Relaxed structures: Cd2SnSe3S

The Cd and Sn atoms of Cd2SnSe3S were arranged in different patterns on the sites that they share. All patterns used one cell of 14 atoms with 6 of these sites, and the atoms and the lattice relaxed.

Cd2SnSe3S (Cm), Cm order with 67% unlike pairs, relaxed in HSE06 (VASP):
{"group": "Cm", "cell": {"a": 8.688, "b": 8.576, "c": 7.007, "beta": 127.5}, "sites": [["Cd", "4b", 0.2538, 0.2469, 0.9956], ["S", "2a", 0.1358, 0, 0.7361], ["Se", "2a", 0.1175, 0.5, 0.7184], ["Se", "4b", 0.1414, 0.2555, 0.274], ["Sn", "2a", 0.2543, 0, 0.5023]]}

Cd2SnSe3S (Cm), Cm order with 67% unlike pairs, relaxed in PBEsol (VASP):
{"group": "Cm", "cell": {"a": 8.464, "b": 8.344, "c": 6.939, "beta": 126.88}, "sites": [["Cd", "4b", 0.2543, 0.2465, 0.996], ["S", "2a", 0.1206, 0, 0.7288], ["Se", "2a", 0.1254, 0.5, 0.7128], ["Se", "4b", 0.1449, 0.2675, 0.2801], ["Sn", "2a", 0.2536, 0, 0.502]]}

Cd2SnSe3S (Cm), Cm order with 67% unlike pairs, relaxed in r2SCAN (VASP):
{"group": "Cm", "cell": {"a": 8.622, "b": 8.52, "c": 7.001, "beta": 127.37}, "sites": [["Cd", "4b", 0.2539, 0.2463, 0.9956], ["S", "2a", 0.1294, 0, 0.7322], ["Se", "2a", 0.1206, 0.5, 0.7175], ["Se", "4b", 0.1432, 0.2595, 0.2764], ["Sn", "2a", 0.2538, 0, 0.502]]}

Cd2SnSe3S (Cc), relaxed in PBEsol (VASP):
{"group": "Cc", "cell": {"a": 11.838, "b": 8.044, "c": 8.098, "beta": 91.0}, "sites": [["Cd", "4a", 0.019, 0.0073, 0.9974], ["Cd", "4a", 0.2574, 0.2139, 0.258], ["S", "4a", 0.3825, 0.2431, 0.518], ["Se", "4a", 0.1388, 0.4895, 0.7599], ["Se", "4a", 0.1477, 0.0583, 0.7489], ["Se", "4a", 0.37, 0.2544, 0.9758], ["Sn", "4a", 0.496, 0.0028, 0.0053]]}

Cd2SnSe3S (Cc), relaxed in r2SCAN (VASP):
{"group": "Cc", "cell": {"a": 12.132, "b": 8.143, "c": 8.159, "beta": 90.77}, "sites": [["Cd", "4a", 0.2601, 0.2916, 0.2413], ["Cd", "4a", 0.4993, 0.4922, 0.5018], ["S", "4a", 0.1326, 0.2596, 0.987], ["Se", "4a", 0.1437, 0.2485, 0.5181], ["Se", "4a", 0.3736, 0.4452, 0.7513], ["Se", "4a", 0.3843, 0.002, 0.7419], ["Sn", "4a", 0.022, 0.4978, 0.4953]]}

Cd2SnSe3S (Cm), Cm order with 50% unlike pairs, relaxed in HSE06 (VASP):
{"group": "Cm", "cell": {"a": 11.908, "b": 8.125, "c": 8.271, "beta": 90.71}, "sites": [["Cd", "2a", 0.0068, 0.5, 0.2295], ["Cd", "2a", 0.0075, 0, 0.7564], ["Cd", "4b", 0.2743, 0.2473, 0.9974], ["S", "2a", 0.374, 0.5, 0.4904], ["S", "2a", 0.3965, 0, 0.976], ["Se", "2a", 0.3857, 0, 0.5186], ["Se", "2a", 0.4064, 0.5, 0.0297], ["Se", "4b", 0.127, 0.2767, 0.7417], ["Se", "4b", 0.1274, 0.2241, 0.2497], ["Sn", "4b", 0.2484, 0.2532, 0.4975]]}

Cd2SnSe3S (Cm), Cm order with 50% unlike pairs, relaxed in PBEsol (VASP):
{"group": "Cm", "cell": {"a": 11.45, "b": 8.072, "c": 8.142, "beta": 90.63}, "sites": [["Cd", "2a", 0.0074, 0.5, 0.2301], ["Cd", "2a", 0.0081, 0, 0.7563], ["Cd", "4b", 0.2723, 0.2461, 0.9975], ["S", "2a", 0.3833, 0.5, 0.4822], ["S", "2a", 0.4005, 0, 0.9663], ["Se", "2a", 0.3957, 0, 0.5282], ["Se", "2a", 0.4093, 0.5, 0.039], ["Se", "4b", 0.1201, 0.2142, 0.2474], ["Se", "4b", 0.1204, 0.2855, 0.7438], ["Sn", "4b", 0.2506, 0.2528, 0.4968]]}

Cd2SnSe3S (Cm), Cm order with 50% unlike pairs, relaxed in r2SCAN (VASP):
{"group": "Cm", "cell": {"a": 11.779, "b": 8.14, "c": 8.246, "beta": 90.51}, "sites": [["Cd", "2a", 0.007, 0.5, 0.2283], ["Cd", "2a", 0.0071, 0, 0.7569], ["Cd", "4b", 0.2736, 0.2464, 0.9972], ["S", "2a", 0.3773, 0.5, 0.4881], ["S", "2a", 0.398, 0, 0.9717], ["Se", "2a", 0.3888, 0, 0.5203], ["Se", "2a", 0.4063, 0.5, 0.0332], ["Se", "4b", 0.125, 0.2786, 0.7428], ["Se", "4b", 0.1253, 0.2217, 0.2499], ["Sn", "4b", 0.2493, 0.2532, 0.4975]]}
